Relaxed point defects in Zn2SiS4 (Pnma)

Each is one defect in a periodic cell, named by the atoms that it adds and removes. Nearby atoms may have rearranged, and its site needn't be the most stable one. Unless it was free, the lattice is the bulk crystal's, which may come from another functional.

P in place of one S atom (PS31Si8Zn16, charge +1), relaxed in HSE06:
56
Lattice="0 7.7238 -6.3548 0 7.7238 6.3548 12.4661 0 0" pbc="T T T"
S 1.953 7.745 -4.996
S 8.09 7.776 -4.54
S 5.2 5.765 -4.389
Zn 10.417 7.631 -4.056
Zn 4.118 7.88 -4.148
Si 7.258 9.665 -4.033
Zn 8.301 4.159 -2.36
Si 5.156 5.802 -2.27
Zn 8.406 11.842 -2.277
Zn 8.119 7.611 -2.109
S 0.921 5.823 -1.891
S 7.264 9.779 -1.903
S 10.53 3.996 -1.776
S 4.296 7.674 -1.75
S 4.292 3.956 -1.692
S 4.279 11.688 -1.748
S 10.481 7.639 -1.633
S 1.296 1.908 -1.517
S 10.542 11.96 -1.372
S 7.071 5.78 -1.281
S 1.033 9.666 -1.253
S 7.161 13.548 -1.35
Si 11.418 5.783 -1.076
Zn 2.112 4.069 -0.958
Zn 2.133 7.57 -0.962
Zn 2.121 11.767 -0.9
Si 11.5 13.7 -0.591
Si 1.077 1.786 0.58
Zn 10.194 3.562 0.575
P 11.265 1.441 0.769
Si 1.065 9.614 0.871
S 11.333 5.681 1.038
Zn 10.335 11.378 0.96
Zn 10.367 7.797 1.066
S 5.328 1.938 1.38
S 1.757 3.631 1.408
S 1.938 7.754 1.42
S 5.371 9.623 1.374
S 1.948 11.451 1.472
S 11.472 13.403 1.497
S 8.131 11.482 1.647
S 8.194 3.766 1.718
S 11.573 9.595 1.765
S 5.175 5.742 1.917
S 8.244 7.772 1.94
Zn 4.013 3.675 2.222
Zn 4.124 7.86 2.201
Si 7.29 9.648 2.322
Zn 4.13 11.38 2.266
Si 5.222 5.794 4.043
Zn 8.339 7.74 4.399
S 7.242 9.777 4.453
S 4.4 7.668 4.591
S 0.857 5.836 4.651
Zn 2.264 7.502 5.342
S 10.757 8.015 5.334

P in place of one S atom (PS31Si8Zn16, atomic moments summing to 0.5 μB), relaxed in HSE06:
56
Lattice="0 7.7238 -6.3548 0 7.7238 6.3548 12.4661 0 0" pbc="T T T"
Zn 10.309 7.779 -5.348
S 1.997 7.784 -4.899
P 11.51 9.644 -4.712
S 8.114 7.766 -4.616
S 5.221 5.763 -4.407
Zn 4.166 7.877 -4.123
Si 7.286 9.649 -4.065
Si 5.187 5.767 -2.285
Zn 8.357 4.027 -2.243
Zn 8.327 7.533 -2.231
Zn 8.332 11.763 -2.234
S 7.271 9.649 -1.943
S 0.882 5.789 -1.829
S 4.288 3.919 -1.735
S 4.309 7.624 -1.729
S 4.306 11.666 -1.727
S 10.517 7.651 -1.477
S 10.522 11.637 -1.481
S 10.518 3.951 -1.429
S 7.116 5.767 -1.349
S 1.043 9.648 -1.261
S 7.115 13.523 -1.349
S 1.063 1.924 -1.218
Zn 2.126 7.541 -0.968
Zn 2.123 11.757 -0.966
Zn 2.118 4.044 -0.939
Si 11.41 5.804 -0.903
Si 11.409 13.487 -0.903
Si 1.132 1.924 0.91
Zn 10.35 7.914 0.923
Si 1.062 9.649 0.867
Zn 10.351 11.377 0.921
Zn 10.311 3.787 1.006
S 11.448 5.845 1.222
S 11.449 13.447 1.222
S 5.355 9.649 1.347
S 5.358 1.926 1.356
S 1.954 7.801 1.422
S 1.947 11.5 1.427
S 1.989 3.792 1.461
S 8.115 3.808 1.735
S 8.182 7.8 1.72
S 8.183 11.498 1.717
S 11.598 9.646 1.804
S 5.221 5.803 1.947
Zn 4.158 3.694 2.232
Zn 4.123 7.896 2.227
Zn 4.118 11.399 2.225
Si 7.289 9.65 2.276
Si 5.187 5.797 4.069
Zn 8.35 7.544 4.114
S 7.268 9.65 4.398
S 0.88 5.785 4.524
S 4.289 7.646 4.619
S 10.511 7.613 4.929
Zn 2.117 7.529 5.413

P in place of one S atom (PS31Si8Zn16, charge -1), loosely relaxed in HSE06:
56
Lattice="0 7.7238 -6.3548 0 7.7238 6.3548 12.4661 0 0" pbc="T T T"
Zn 10.435 7.976 -5.351
S 1.981 7.786 -4.939
S 8.17 7.791 -4.649
S 5.217 5.78 -4.421
P 11.583 9.643 -4.308
Zn 4.123 7.889 -4.158
Si 7.295 9.645 -4.095
Si 5.177 5.788 -2.3
Zn 8.342 7.553 -2.27
Zn 8.352 11.75 -2.286
Zn 8.346 4.04 -2.209
S 7.258 9.653 -1.969
S 0.864 5.781 -1.816
S 4.273 11.659 -1.755
S 4.277 3.944 -1.749
S 4.272 7.632 -1.75
S 10.514 3.951 -1.447
S 7.104 5.804 -1.361
S 10.493 7.625 -1.427
S 10.502 11.663 -1.437
S 7.105 13.491 -1.376
S 1.031 1.925 -1.227
S 1.017 9.653 -1.222
Zn 2.089 7.539 -0.962
Zn 2.091 11.767 -0.968
Zn 2.095 4.012 -0.936
Si 11.398 5.785 -0.861
Si 11.39 13.512 -0.874
Si 0.974 1.923 0.94
Si 1.053 9.655 0.895
Zn 10.434 3.584 0.999
Zn 10.357 7.89 0.959
Zn 10.356 11.407 0.952
S 11.426 13.484 1.238
S 5.359 1.92 1.338
S 11.419 5.81 1.25
S 1.975 3.785 1.424
S 1.951 7.803 1.438
S 5.353 9.655 1.351
S 1.946 11.509 1.437
S 8.169 3.774 1.696
S 8.174 7.81 1.747
S 8.175 11.501 1.746
S 11.588 9.651 1.831
S 5.213 5.79 1.925
Zn 4.121 3.677 2.192
Zn 4.125 7.89 2.216
Zn 4.117 11.413 2.221
Si 7.282 9.655 2.298
Si 5.175 5.78 4.045
Zn 8.341 7.544 4.146
S 7.251 9.654 4.417
S 0.86 5.799 4.535
S 4.282 7.625 4.6
S 10.507 7.628 4.909
Zn 2.099 7.565 5.41
